Relaxed crystal structures

Sr (Im-3m), relaxed in r2SCAN+rVV10:
{"group": "Im-3m", "cell": {"a": 4.776}, "sites": [["Sr", "2a", 0, 0, 0]]}

SrIrBe (P4/nmm), relaxed in r2SCAN+rVV10:
{"group": "P4/nmm", "origin": 2, "cell": {"a": 4.197, "c": 8.395}, "sites": [["Sr", "2c", 0.25, 0.25, 0.2779], ["Ir", "2a", 0.75, 0.25, 0], ["Be", "2c", 0.25, 0.25, 0.9116]]}

SrIrBe (P4/nmm), relaxed in r2SCAN+rVV10:
{"group": "P4/nmm", "origin": 2, "cell": {"a": 4.158, "c": 6.76}, "sites": [["Sr", "2c", 0.25, 0.25, 0.6688], ["Be", "2a", 0.75, 0.25, 0], ["Ir", "2c", 0.25, 0.25, 0.1487]]}

SrAg2 (Imma), relaxed in PBEsol:
{"group": "Imma", "cell": {"a": 4.784, "b": 7.561, "c": 8.133}, "sites": [["Sr", "4e", 0, 0.25, 0.0455], ["Ag", "8h", 0, 0.0569, 0.6632]]}

Sr4Pt3Cu (Pmm2), relaxed in r2SCAN+rVV10:
{"group": "Pmm2", "cell": {"a": 4.252, "b": 4.414, "c": 11.179}, "sites": [["Sr", "1a", 0, 0, 0], ["Sr", "1b", 0, 0.5, 0.2893], ["Sr", "1c", 0.5, 0, 0.5018], ["Sr", "1d", 0.5, 0.5, 0.7756], ["Pt", "1a", 0, 0, 0.7188], ["Pt", "1b", 0, 0.5, 0.5663], ["Pt", "1c", 0.5, 0, 0.2017], ["Cu", "1d", 0.5, 0.5, 0.0879]]}

Sr3Ag2Au3 (Cmcm), relaxed in r2SCAN+rVV10:
{"group": "Cmcm", "cell": {"a": 4.653, "b": 11.337, "c": 15.607}, "sites": [["Sr", "4c", 0, 0.1333, 0.25], ["Sr", "8f", 0, 0.4118, 0.1031], ["Ag", "8f", 0, 0.288, 0.5998], ["Au", "4c", 0, 0.8468, 0.25], ["Au", "8f", 0, 0.1094, 0.0419]]}

CaIrBe (P4/nmm), relaxed in r2SCAN+rVV10:
{"group": "P4/nmm", "origin": 2, "cell": {"a": 4.155, "c": 7.158}, "sites": [["Ca", "2c", 0.25, 0.25, 0.2942], ["Ir", "2a", 0.75, 0.25, 0], ["Be", "2c", 0.25, 0.25, 0.8829]]}
